Relaxed structures from a DFT study of interstitial Cu at the I2 stacking fault on (0001) in ZnO (P63mc)

They can include metastable forms and reference structures, such as a clean host or a free molecule. Learned potentials proposed many of the starting structures, and made any amorphous part.

A guest at one site (CuO120Zn120, charge +1), relaxed in r2SCAN:
241
Lattice="9.7068 -5.6042 0 0 11.2085 0 -1.6178 -0.934 26.0828" pbc="T T T"
Zn 4.855 2.803 0.009
O 4.859 -2.797 1.948
O 0.008 5.606 1.948
O 8.099 -2.801 1.953
O 0.01 0.005 1.954
O 3.239 0.015 1.979
O 6.476 0.01 1.979
O 1.633 2.797 1.979
O 4.86 2.805 1.997
O 8.089 2.798 1.976
O 3.247 5.603 1.979
O 6.468 5.606 1.976
O 1.624 8.415 1.953
Zn 6.477 -3.723 2.561
Zn 1.62 -0.931 2.574
Zn 4.854 -0.936 2.565
Zn 8.102 -0.935 2.559
Zn 0.004 1.868 2.574
Zn 3.245 1.873 2.617
Zn 6.476 1.871 2.606
Zn 1.616 4.672 2.565
Zn 4.859 4.672 2.606
Zn 8.101 4.677 2.552
Zn 0.014 7.47 2.561
Zn 3.242 7.484 2.559
O 6.481 -3.711 4.542
O 4.851 -0.942 4.548
O 8.11 -0.935 4.54
O 1.61 4.672 4.548
O 8.114 4.684 4.533
O 0.027 7.468 4.542
O 3.245 7.491 4.54
O 1.624 -0.928 4.557
O 0.008 1.87 4.557
O 3.26 1.882 4.623
O 6.479 1.874 4.613
O 4.863 4.673 4.613
Zn 6.481 -0.035 5.126
Zn 8.136 2.823 5.126
Zn 3.21 5.63 5.126
Zn 6.513 5.634 5.126
Zn 4.86 -2.805 5.18
Zn 8.101 -2.795 5.172
Zn 0.014 0.008 5.18
Zn 3.243 -0.016 5.167
Zn 1.607 2.816 5.167
Zn 4.874 2.814 5.221
Zn 0.001 5.611 5.18
Zn 1.631 8.413 5.172
O 6.48 -0.073 7.111
O 8.161 2.837 7.109
O 3.177 5.648 7.111
O 6.537 5.649 7.109
O 4.859 -2.818 7.162
O 8.108 -2.796 7.153
O 0.02 0.011 7.161
O 3.248 -0.019 7.16
O 1.608 2.822 7.16
O -0.011 5.616 7.162
O 1.633 8.419 7.153
O 4.899 2.828 7.318
Zn 6.644 1.769 7.603
Zn 4.854 4.869 7.603
Zn 3.185 1.839 7.68
Zn 6.495 -3.707 7.793
Zn 4.862 -0.956 7.789
Zn 8.108 -0.95 7.807
Zn 1.615 -0.938 7.79
Zn -0.005 1.868 7.79
Zn 1.603 4.688 7.789
Zn 8.111 4.683 7.784
Zn 0.037 7.478 7.793
Zn 3.231 7.497 7.808
Zn 5.119 2.955 9.465
O 6.614 1.804 9.623
O 4.869 4.825 9.623
O 3.153 1.82 9.713
O 6.476 -3.717 9.766
O 1.591 -0.957 9.77
O 4.859 -0.945 9.768
O 8.084 -0.932 9.781
O -0.033 1.856 9.77
O 1.611 4.68 9.768
O 8.074 4.661 9.761
O 0.019 7.467 9.766
O 3.235 7.467 9.781
Zn 4.854 -2.819 10.418
Zn 8.074 -2.789 10.427
Zn 3.219 -0.116 10.414
Zn -0.015 -0.009 10.414
Zn 6.459 0.003 10.422
Zn 1.509 2.845 10.414
Zn 8.13 2.803 10.417
Zn -0.014 5.613 10.418
Zn 3.232 5.592 10.422
Zn 6.492 5.639 10.417
Zn 1.622 8.386 10.427
Cu 3.947 2.279 11.298
O 4.84 -2.813 12.395
O 8.075 -2.818 12.4
O -0.016 -0.009 12.389
O 3.223 -0.022 12.412
O 6.467 -0.021 12.398
O 1.592 2.802 12.412
O 8.067 2.794 12.385
O -0.016 5.598 12.395
O 3.216 5.611 12.398
O 6.453 5.589 12.385
O 1.597 8.402 12.4
O 4.799 2.77 12.801
Zn 8.075 -4.685 13.045
Zn 6.461 -1.897 13.049
Zn 8.079 0.931 13.048
Zn 1.588 6.543 13.049
Zn 4.846 6.531 13.048
Zn -0.019 9.335 13.045
Zn 3.219 -1.903 13.062
Zn 1.591 0.918 13.058
Zn -0.039 3.738 13.062
Zn 6.48 3.741 13.071
Zn 4.88 0.794 13.199
Zn 3.128 3.829 13.199
O 8.08 -4.678 15.016
O 3.22 -1.892 15.03
O 6.453 -1.887 15.021
O 1.608 0.928 15.025
O 8.067 0.93 15.02
O -0.029 3.734 15.03
O 1.592 6.532 15.021
O 4.839 6.521 15.02
O -0.011 9.336 15.016
O 4.841 0.881 15.135
O 6.474 3.737 15.052
O 3.184 3.752 15.135
Zn 6.46 -3.756 15.667
Zn 4.837 -0.999 15.722
Zn 1.608 -0.944 15.668
Zn 8.057 -0.937 15.671
Zn -0.013 1.864 15.668
Zn 3.219 1.858 15.696
Zn 6.461 1.871 15.691
Zn 1.554 4.688 15.722
Zn 4.852 4.66 15.691
Zn 8.089 4.67 15.68
Zn 3.218 7.446 15.671
Zn -0.023 7.473 15.667
O 6.46 -3.746 17.635
O 1.606 -0.942 17.636
O 8.072 -0.941 17.639
O -0.013 1.862 17.636
O 8.082 4.666 17.646
O -0.014 7.468 17.635
O 3.221 7.46 17.639
O 4.841 -0.958 17.678
O 3.221 1.86 17.663
O 6.463 1.863 17.657
O 1.591 4.671 17.678
O 4.845 4.665 17.657
Zn 8.078 -4.676 18.279
Zn 3.213 -1.884 18.289
Zn 6.467 -1.885 18.292
Zn 1.602 0.924 18.281
Zn 4.843 0.923 18.279
Zn 8.08 0.926 18.283
Zn -0.025 3.724 18.289
Zn 3.221 3.733 18.279
Zn 6.464 3.732 18.285
Zn 1.601 6.543 18.292
Zn 4.842 6.534 18.283
Zn -0.01 9.334 18.279
O 8.082 -4.675 20.249
O -0.007 9.336 20.249
O 3.224 -1.875 20.257
O 6.466 -1.875 20.259
O 1.608 0.928 20.25
O 4.846 0.928 20.252
O 8.083 0.928 20.253
O -0.012 3.729 20.257
O 3.227 3.732 20.252
O 6.465 3.732 20.255
O 1.609 6.537 20.259
O 4.846 6.535 20.253
Zn 6.465 -3.744 20.883
Zn 1.609 -0.937 20.883
Zn 4.844 -0.939 20.877
Zn 8.081 -0.937 20.887
Zn -0.007 1.862 20.883
Zn 3.228 1.863 20.876
Zn 6.462 1.863 20.879
Zn 1.609 4.664 20.877
Zn 4.845 4.664 20.879
Zn 8.082 4.666 20.88
Zn -0.01 7.47 20.883
Zn 3.229 7.467 20.887
O 6.469 -3.739 22.856
O 1.615 -0.933 22.855
O 4.849 -0.934 22.853
O 8.087 -0.937 22.861
O 0 1.865 22.855
O 3.232 1.866 22.852
O 6.465 1.866 22.854
O 1.615 4.666 22.853
O 4.849 4.666 22.854
O 8.085 4.667 22.855
O -0.004 7.471 22.856
O 3.232 7.472 22.861
Zn 8.089 -4.672 23.474
Zn 3.232 -1.866 23.478
Zn 6.464 -1.869 23.473
Zn 1.618 0.934 23.482
Zn 4.847 0.933 23.479
Zn 8.083 0.934 23.473
Zn 0 3.732 23.478
Zn 3.232 3.731 23.479
Zn 6.466 3.733 23.477
Zn 1.613 6.533 23.473
Zn 4.851 6.533 23.473
Zn -0.001 9.341 23.474
O 8.096 -4.667 25.451
O 3.236 -1.862 25.457
O 6.466 -1.865 25.451
O 1.625 0.938 25.46
O 4.85 0.937 25.459
O 8.087 0.938 25.451
O 0.005 3.733 25.457
O 3.236 3.731 25.459
O 6.47 3.735 25.457
O 1.618 6.533 25.451
O 4.856 6.534 25.451
O 0.007 9.345 25.451
Zn 3.237 -3.736 26.052
Zn 6.475 -3.736 26.056
Zn -1.614 -0.932 26.057
Zn 1.619 -0.928 26.078
Zn 4.854 -0.929 26.076
Zn 0.006 1.866 26.078
Zn 6.469 1.866 26.073
Zn -1.616 4.671 26.052
Zn 1.622 4.668 26.076
Zn 4.851 4.669 26.073
Zn 0.002 7.475 26.056

A guest at one site (CuO120Zn120, charge +1), relaxed in r2SCAN:
241
Lattice="9.7068 -5.6042 0 0 11.2085 0 -1.6178 -0.934 26.0828" pbc="T T T"
Zn 4.861 -2.797 -0.001
Zn 8.097 -2.8 -0.001
Zn 0.007 0.004 0.001
Zn 3.243 0.004 0.002
Zn 6.476 0.005 -0.001
Zn 1.625 2.805 0.002
Zn 4.859 2.805 0
Zn 8.095 2.806 -0.001
Zn 0.009 5.608 -0.001
Zn 3.242 5.606 -0.001
Zn 6.478 5.607 -0.001
Zn 1.624 8.411 -0.001
O 4.862 -2.797 1.974
O 8.098 -2.801 1.973
O 0.007 0.004 1.977
O 3.242 0.004 1.978
O 6.477 0.004 1.974
O 1.625 2.805 1.978
O 4.858 2.804 1.976
O 8.095 2.807 1.973
O 0.009 5.609 1.974
O 3.242 5.606 1.974
O 6.478 5.606 1.973
O 1.623 8.413 1.973
Zn 6.479 -3.734 2.59
Zn 1.625 -0.93 2.598
Zn 4.86 -0.93 2.596
Zn 8.096 -0.932 2.585
Zn 0.007 1.872 2.598
Zn 3.242 1.871 2.601
Zn 6.478 1.873 2.592
Zn 1.625 4.673 2.596
Zn 4.862 4.673 2.592
Zn 8.095 4.674 2.595
Zn 0.006 7.478 2.59
Zn 3.241 7.477 2.585
O 6.481 -3.737 4.568
O 1.625 -0.93 4.579
O 4.861 -0.93 4.577
O 8.097 -0.934 4.563
O 0.007 1.872 4.579
O 3.241 1.871 4.583
O 6.479 1.875 4.57
O 1.625 4.674 4.577
O 4.864 4.673 4.57
O 8.095 4.673 4.573
O 0.005 7.481 4.568
O 3.24 7.479 4.563
Zn 4.862 -2.806 5.174
Zn 8.092 -2.797 5.186
Zn 0.004 0.002 5.184
Zn 3.243 0.001 5.192
Zn 6.485 0.006 5.175
Zn 1.623 2.807 5.192
Zn 4.863 2.807 5.185
Zn 8.096 2.807 5.191
Zn 0.001 5.613 5.174
Zn 3.248 5.613 5.175
Zn 6.479 5.607 5.191
Zn 1.624 8.406 5.186
O 4.866 -2.814 7.154
O 8.089 -2.796 7.17
O 0.001 0 7.169
O 3.245 -0.003 7.184
O 6.494 0.009 7.155
O 1.62 2.811 7.184
O 4.861 2.806 7.169
O 8.094 2.807 7.174
O -0.004 5.62 7.154
O 3.255 5.619 7.155
O 6.478 5.606 7.174
O 1.623 8.403 7.17
Zn 4.888 -0.946 7.734
Zn 1.625 4.705 7.734
Zn 6.478 -3.737 7.79
Zn 1.613 -0.94 7.767
Zn 8.103 -0.93 7.785
Zn -0.007 1.866 7.767
Zn 3.247 1.874 7.765
Zn 6.478 1.869 7.78
Zn 4.858 4.675 7.78
Zn 8.091 4.671 7.789
Zn 0.003 7.478 7.79
Zn 3.246 7.481 7.785
O 4.921 -0.965 9.715
O 1.625 4.743 9.715
O 6.485 -3.746 9.777
O 1.612 -0.937 9.763
O 8.118 -0.937 9.77
O -0.005 1.864 9.763
O 3.236 1.868 9.77
O 6.467 1.861 9.766
O 4.846 4.67 9.766
O 8.092 4.671 9.774
O -0.002 7.489 9.777
O 3.248 7.498 9.77
Zn 3.289 -0.073 10.238
Zn 1.582 2.884 10.238
Zn 4.875 -2.808 10.397
Zn 8.09 -2.798 10.39
Zn 0.008 0.004 10.379
Zn 6.498 -0.005 10.383
Zn 4.867 2.81 10.382
Zn 8.078 2.804 10.381
Zn 0.007 5.626 10.397
Zn 3.245 5.629 10.383
Zn 6.467 5.593 10.381
Zn 1.622 8.405 10.39
Cu 2.579 1.489 12.228
O 3.456 -0.094 12.276
O 1.647 3.039 12.276
O 4.871 -2.79 12.386
O 8.101 -2.811 12.387
O -0.212 -0.123 12.373
O 6.536 -0.029 12.37
O 4.845 2.797 12.386
O 8.035 2.753 12.372
O 0.02 5.613 12.386
O 6.402 5.582 12.372
O 3.243 5.675 12.37
O 1.617 8.421 12.387
Zn 7.931 -4.647 13.021
Zn 3.243 -1.896 13.032
Zn 6.481 -1.873 13.029
Zn 8.116 0.907 13.036
Zn 6.465 3.732 13.029
Zn -0.021 3.756 13.032
Zn 1.619 6.549 13.029
Zn 4.844 6.575 13.036
Zn -0.058 9.191 13.021
Zn 5.003 0.927 13.065
Zn 3.305 3.869 13.065
Zn 0.997 0.575 13.554
O 8.113 -4.661 15.002
O 3.245 -1.866 15.01
O 6.484 -1.866 15.01
O 4.869 0.935 15.021
O 8.099 0.945 15.014
O 0.007 3.743 15.01
O 3.244 3.748 15.021
O 6.486 3.744 15.008
O 1.626 6.548 15.01
O 4.869 6.541 15.014
O 0.02 9.355 15.002
O 1.567 0.904 15.264
Zn 6.474 -3.729 15.666
Zn 4.868 -0.938 15.664
Zn 8.089 -0.916 15.66
Zn 3.262 1.883 15.653
Zn 6.488 1.882 15.669
Zn 1.622 4.684 15.664
Zn 4.874 4.677 15.669
Zn 8.098 4.675 15.663
Zn 0.008 7.471 15.666
Zn 3.251 7.463 15.66
Zn 1.649 -1.049 15.791
Zn -0.084 1.951 15.79
O 6.48 -3.735 17.628
O 4.861 -0.934 17.629
O 8.097 -0.928 17.626
O 3.243 1.872 17.624
O 6.478 1.873 17.631
O 1.622 4.676 17.629
O 4.861 4.673 17.631
O 8.097 4.675 17.627
O 0.006 7.478 17.628
O 3.245 7.476 17.626
O 1.627 -0.956 17.716
O -0.014 1.887 17.716
Zn 8.074 -4.68 18.311
Zn 3.27 -1.882 18.312
Zn 6.483 -1.865 18.276
Zn 1.631 0.941 18.282
Zn 4.858 0.937 18.273
Zn 8.093 0.938 18.276
Zn 3.241 3.739 18.273
Zn 6.476 3.739 18.277
Zn 0.006 3.772 18.312
Zn 1.626 6.546 18.276
Zn 4.86 6.539 18.276
Zn -0.016 9.331 18.311
O 6.479 -1.865 20.24
O 1.626 0.938 20.25
O 4.86 0.937 20.238
O 8.095 0.937 20.24
O 3.242 3.74 20.238
O 6.478 3.74 20.241
O 1.625 6.543 20.24
O 4.86 6.542 20.24
O 8.088 -4.671 20.267
O 3.25 -1.869 20.268
O 0.006 3.748 20.268
O -0.001 9.34 20.267
Zn 6.471 -3.729 20.892
Zn 1.625 -0.93 20.885
Zn 4.867 -0.926 20.89
Zn 8.089 -0.927 20.893
Zn 0.007 1.871 20.885
Zn 3.244 1.872 20.883
Zn 6.477 1.872 20.88
Zn 1.632 4.677 20.89
Zn 4.86 4.673 20.88
Zn 8.089 4.67 20.902
Zn 0.007 7.467 20.892
Zn 3.242 7.468 20.893
O 6.477 1.872 22.848
O 4.86 4.673 22.848
O 6.476 -3.731 22.857
O 1.624 -0.931 22.854
O 4.862 -0.929 22.856
O 8.093 -0.93 22.858
O 0.007 1.872 22.854
O 3.243 1.872 22.85
O 1.627 4.675 22.856
O 8.094 4.672 22.865
O 0.007 7.473 22.857
O 3.242 7.473 22.858
Zn 8.096 -4.665 23.487
Zn 3.242 -1.864 23.484
Zn 6.477 -1.864 23.492
Zn 1.625 0.938 23.484
Zn 4.86 0.939 23.485
Zn 8.093 0.939 23.488
Zn 0.007 3.739 23.484
Zn 3.244 3.738 23.485
Zn 6.474 3.738 23.487
Zn 1.624 6.541 23.492
Zn 4.86 6.539 23.488
Zn 0.009 9.343 23.487
O 8.097 -4.667 25.458
O 3.242 -1.864 25.456
O 6.478 -1.864 25.461
O 1.624 0.937 25.456
O 4.859 0.938 25.456
O 8.095 0.938 25.457
O 0.007 3.739 25.456
O 3.243 3.739 25.456
O 6.478 3.74 25.457
O 1.625 6.542 25.461
O 4.86 6.541 25.457
O 0.008 9.345 25.458

A guest at one site (CuO120Zn120, charge +1), relaxed in r2SCAN:
241
Lattice="9.7068 -5.6042 0 0 11.2085 0 -1.6178 -0.934 26.0828" pbc="T T T"
Zn 8.086 -2.8 0.005
Zn -0.001 0 0.008
Zn 3.235 -0.002 0.007
Zn 6.472 -0.01 0.021
Zn 9.703 0.001 0.007
Zn 1.615 2.804 0.007
Zn 4.853 2.802 0.008
Zn 8.099 2.807 0.02
Zn 3.227 5.611 0.021
Zn 6.48 5.611 0.02
Zn 1.618 8.404 0.005
Zn 4.852 8.404 0.007
O 4.852 -2.803 1.973
O 8.087 -2.802 1.972
O -0.001 0 1.974
O 3.235 -0.002 1.974
O 6.471 -0.004 1.984
O 1.616 2.803 1.974
O 4.853 2.802 1.976
O 8.092 2.804 1.983
O -0.002 5.604 1.973
O 3.232 5.606 1.984
O 6.474 5.607 1.983
O 1.617 8.405 1.971
Zn 6.47 -3.733 2.611
Zn 1.617 -0.935 2.606
Zn 4.85 -0.936 2.61
Zn 8.091 -0.936 2.611
Zn -0.002 1.868 2.606
Zn 3.234 1.868 2.605
Zn 6.47 1.868 2.606
Zn 1.614 4.669 2.61
Zn 4.853 4.67 2.606
Zn 8.09 4.671 2.615
Zn 0.002 7.471 2.611
Zn 3.235 7.475 2.611
O 6.47 -3.735 4.58
O 1.617 -0.934 4.576
O 4.852 -0.935 4.579
O 8.089 -0.935 4.58
O -0.001 1.868 4.576
O 3.234 1.867 4.576
O 6.47 1.867 4.577
O 1.616 4.67 4.579
O 4.852 4.67 4.577
O 8.089 4.67 4.583
O 0 7.471 4.58
O 3.235 7.473 4.58
Zn 4.852 -2.802 5.207
Zn 8.089 -2.803 5.205
Zn 0.001 0.001 5.204
Zn 3.234 0 5.203
Zn 6.47 0 5.203
Zn 1.617 2.801 5.203
Zn 4.852 2.801 5.202
Zn 8.087 2.8 5.204
Zn -0.001 5.604 5.207
Zn 3.234 5.604 5.203
Zn 6.468 5.604 5.204
Zn 1.617 8.407 5.205
O 4.852 -2.803 7.18
O 8.089 -2.802 7.178
O -0.001 0 7.179
O 3.235 0 7.178
O 6.469 -0.001 7.177
O 1.617 2.802 7.178
O 4.851 2.801 7.176
O 8.085 2.8 7.178
O -0.002 5.604 7.18
O 3.233 5.603 7.177
O 6.467 5.602 7.178
O 1.618 8.406 7.178
Zn 6.471 -3.738 7.794
Zn 1.618 -0.934 7.797
Zn 4.852 -0.935 7.797
Zn 8.086 -0.934 7.799
Zn -0.001 1.868 7.797
Zn 3.234 1.868 7.798
Zn 6.466 1.866 7.798
Zn 1.617 4.67 7.798
Zn 4.849 4.667 7.798
Zn 8.087 4.669 7.793
Zn -0.002 7.473 7.794
Zn 3.234 7.47 7.799
O 6.475 -3.741 9.771
O 1.618 -0.935 9.775
O 4.853 -0.937 9.776
O 8.086 -0.933 9.777
O 0 1.869 9.776
O 3.233 1.867 9.777
O 6.463 1.864 9.776
O 1.615 4.671 9.776
O 4.846 4.665 9.776
O 8.086 4.669 9.771
O -0.003 7.478 9.771
O 3.235 7.469 9.777
Zn 4.858 -2.808 10.383
Zn 8.088 -2.802 10.389
Zn -0.003 -0.002 10.381
Zn 3.237 -0.001 10.389
Zn 6.468 -0.002 10.397
Zn 1.617 2.804 10.389
Zn 4.849 2.799 10.4
Zn 8.081 2.8 10.383
Zn -0.003 5.611 10.384
Zn 3.232 5.602 10.397
Zn 6.465 5.598 10.383
Zn 1.617 8.405 10.389
O 4.869 -2.813 12.369
O 8.092 -2.803 12.379
O -0.004 -0.002 12.371
O 3.237 -0.003 12.38
O 6.466 -0.005 12.385
O 1.616 2.805 12.38
O 4.844 2.797 12.389
O 8.073 2.797 12.369
O -0.002 5.623 12.37
O 3.229 5.602 12.385
O 6.46 5.593 12.369
O 1.619 8.409 12.378
Zn 8.074 -4.68 12.966
Zn 3.254 -1.88 12.963
Zn 6.475 -1.872 13.001
Zn 1.616 0.933 12.966
Zn 4.853 0.93 13.004
Zn 8.082 0.934 12.994
Zn 3.232 3.738 13.004
Zn 6.463 3.731 12.995
Zn -0.001 3.758 12.964
Zn 1.616 6.544 13.001
Zn 4.85 6.532 12.994
Zn -0.016 9.331 12.965
O 8.062 -4.682 14.958
O 3.276 -1.89 14.958
O 6.475 -1.871 14.992
O 1.606 0.926 14.974
O 4.85 0.933 15
O 8.081 0.933 14.982
O 3.233 3.734 15
O 6.469 3.735 14.987
O 0.001 3.781 14.959
O 1.617 6.543 14.992
O 4.849 6.532 14.982
O -0.024 9.322 14.957
Zn 1.64 -1.003 15.47
Zn -0.047 1.921 15.472
Zn 6.459 -3.739 15.601
Zn 4.864 -0.935 15.609
Zn 8.081 -0.925 15.61
Zn 3.222 1.861 15.581
Zn 6.473 1.871 15.599
Zn 1.623 4.68 15.609
Zn 4.858 4.671 15.598
Zn 8.083 4.666 15.598
Zn -0.009 7.463 15.601
Zn 3.24 7.46 15.61
O 1.585 -1.174 17.502
Cu 0.594 0.34 17.462
O -0.217 1.957 17.505
O 6.404 -3.71 17.585
O 4.84 -0.919 17.602
O 8.071 -0.944 17.594
O 6.531 1.889 17.587
O 3.419 1.976 17.572
O 1.624 4.651 17.602
O 4.903 4.713 17.587
O 8.1 4.676 17.601
O -0.012 7.399 17.584
O 3.218 7.461 17.594
Zn 3.26 -1.894 18.237
Zn 6.46 -1.863 18.235
Zn 4.989 0.923 18.235
Zn 8.092 0.897 18.246
Zn 6.476 3.739 18.236
Zn -0.011 3.772 18.237
Zn 3.295 3.862 18.235
Zn 1.617 6.527 18.234
Zn 4.824 6.56 18.246
Zn 7.929 -4.661 18.293
Zn -0.073 9.195 18.293
Zn 2.193 1.277 18.734
O 8.071 -4.669 20.241
O 3.227 -1.856 20.207
O 6.463 -1.863 20.212
O 4.845 0.946 20.215
O 8.089 0.924 20.219
O 0.006 3.724 20.207
O 3.241 3.723 20.214
O 6.469 3.735 20.212
O 1.617 6.529 20.212
O 4.844 6.544 20.219
O -0.008 9.325 20.241
O 1.675 0.969 20.461
Zn 6.446 -3.72 20.881
Zn 1.609 -0.982 20.904
Zn 4.849 -0.931 20.866
Zn 8.086 -0.944 20.861
Zn -0.048 1.886 20.906
Zn 6.491 1.871 20.866
Zn 1.618 4.666 20.866
Zn 4.865 4.686 20.866
Zn 8.08 4.665 20.878
Zn 0.001 7.444 20.881
Zn 3.225 7.476 20.861
Zn 3.374 1.948 21.059
O 6.467 -3.734 22.84
O 4.852 -0.93 22.831
O 8.091 -0.938 22.827
O 6.471 1.866 22.831
O 1.62 4.668 22.831
O 4.851 4.672 22.831
O 8.085 4.668 22.84
O -0.001 7.468 22.84
O 3.233 7.476 22.826
O 1.614 -0.942 22.859
O -0.009 1.87 22.861
O 3.262 1.884 22.963
Zn 8.078 -4.675 23.492
Zn 3.241 -1.87 23.49
Zn 6.473 -1.866 23.48
Zn 1.608 0.929 23.494
Zn 4.89 0.913 23.532
Zn 8.09 0.928 23.48
Zn 0 3.743 23.491
Zn 6.466 3.734 23.484
Zn 3.236 3.779 23.532
Zn 1.62 6.54 23.48
Zn 4.848 6.542 23.48
Zn -0.009 9.334 23.491
O 6.471 -1.867 25.444
O 8.088 0.933 25.444
O 6.469 3.736 25.447
O 1.618 6.538 25.444
O 4.852 6.539 25.444
O 8.085 -4.671 25.454
O 3.238 -1.87 25.452
O 1.615 0.933 25.459
O 4.864 0.928 25.484
O -0.001 3.74 25.452
O 3.235 3.749 25.484
O -0.003 9.338 25.453
